Relaxed point defects in HfMn2K3O6 (C2)

Each is one defect in a periodic cell, named by the atoms that it adds and removes. Nearby atoms may have rearranged, and its site needn't be the most stable one. Unless it was free, the lattice is the bulk crystal's, which may come from another functional.

One O vacancy (Hf8K24Mn16O47, net moment 74 μB), relaxed in r2SCAN+U:
95
Lattice="-11.4263 0 0.1208 -15.1425 9.3959 -5.9323 -15.1425 -9.3959 -5.9323" pbc="T T T"
Hf -36.037 0.028 -11.755
O -29.509 -1.638 -10.798
O -32.174 0.124 -10.833
O -37.798 -0.018 -10.665
O -29.453 1.542 -10.736
O -35.146 1.464 -10.575
K -22.714 -0.063 -8.87
K -28.417 0.005 -8.875
K -25.576 1.617 -8.861
K -22.738 3.099 -8.89
K -25.556 4.687 -8.851
K -25.593 -4.719 -8.842
K -34.176 -3.06 -8.795
K -28.417 -3.07 -8.849
K -31.261 -1.573 -8.825
K -25.553 -1.592 -8.838
K -31.259 1.584 -8.832
K -28.386 3.121 -8.794
K -31.423 4.605 -8.666
O -18.803 -3.218 -7.091
O -21.667 1.486 -7.09
O -24.527 6.177 -7.05
O -18.855 6.157 -7.108
O -21.716 -4.536 -6.974
O -27.435 -1.442 -6.979
O -27.417 1.563 -7.004
O -18.785 3.071 -6.965
O -18.801 -6.356 -6.929
O -27.556 -4.718 -6.864
O -24.639 -3.217 -6.877
O -21.558 -1.655 -6.939
O -18.961 0.158 -6.904
O -24.494 3.07 -6.898
O -21.82 4.829 -6.873
O -27.395 7.734 -6.864
O -24.626 -6.089 -6.848
O -24.679 0.16 -6.834
O -27.549 4.848 -6.804
Mn -26.594 -6.373 -5.965
Hf -23.42 -4.645 -5.957
Mn -18.005 -7.842 -5.881
Hf -17.934 -4.678 -5.91
Mn -20.685 -3.062 -5.933
Mn -26.614 -3.015 -5.917
Mn -17.943 -1.53 -5.945
Hf -20.853 0.07 -5.877
Hf -15.156 0.099 -5.93
Mn -17.998 1.607 -5.902
Mn -15.138 3.14 -5.93
Hf -18.009 4.757 -5.878
Mn -20.86 6.283 -5.862
Mn -15.152 6.288 -5.928
Mn -18.015 7.822 -5.89
Mn -23.715 -7.815 -5.816
Mn -20.775 -6.317 -5.824
Mn -23.723 1.601 -5.835
Mn -20.874 3.114 -5.845
Hf -23.711 4.766 -5.842
Mn -23.706 7.823 -5.843
Mn -23.813 -1.562 -5.728
O -19.854 -4.54 -4.888
O -17.046 0.167 -4.885
O -19.901 4.825 -4.851
O -14.182 4.851 -4.934
O -17.192 -6.354 -4.826
O -20.016 -1.626 -4.812
O -14.35 -1.506 -4.799
O -22.738 0.134 -4.848
O -22.915 3.058 -4.786
O -17.238 3.074 -4.819
O -20.042 7.733 -4.816
O -22.839 -6.141 -4.696
O -17.049 -3.255 -4.724
O -20.03 1.481 -4.656
O -14.319 1.546 -4.729
O -17.185 6.178 -4.67
O -23.039 -3.229 -4.58
O -22.869 6.165 -4.631
K -10.446 -1.612 -2.963
K -18.975 -3.081 -2.86
K -16.148 -1.556 -2.877
K -7.591 -0.061 -2.938
K -13.297 -0.019 -2.911
K -10.418 1.622 -2.935
K -19.018 3.086 -2.866
K -13.302 3.112 -2.932
K -16.101 4.635 -2.9
K -13.333 -3.056 -2.839
K -16.157 1.6 -2.846
O -12.264 1.454 -1.116
O -6.578 1.492 -1.087
O -6.488 -1.648 -1.003
O -9.633 -0.011 -1.007
O -3.822 0.129 -0.954
Hf -11.397 0.013 0.073
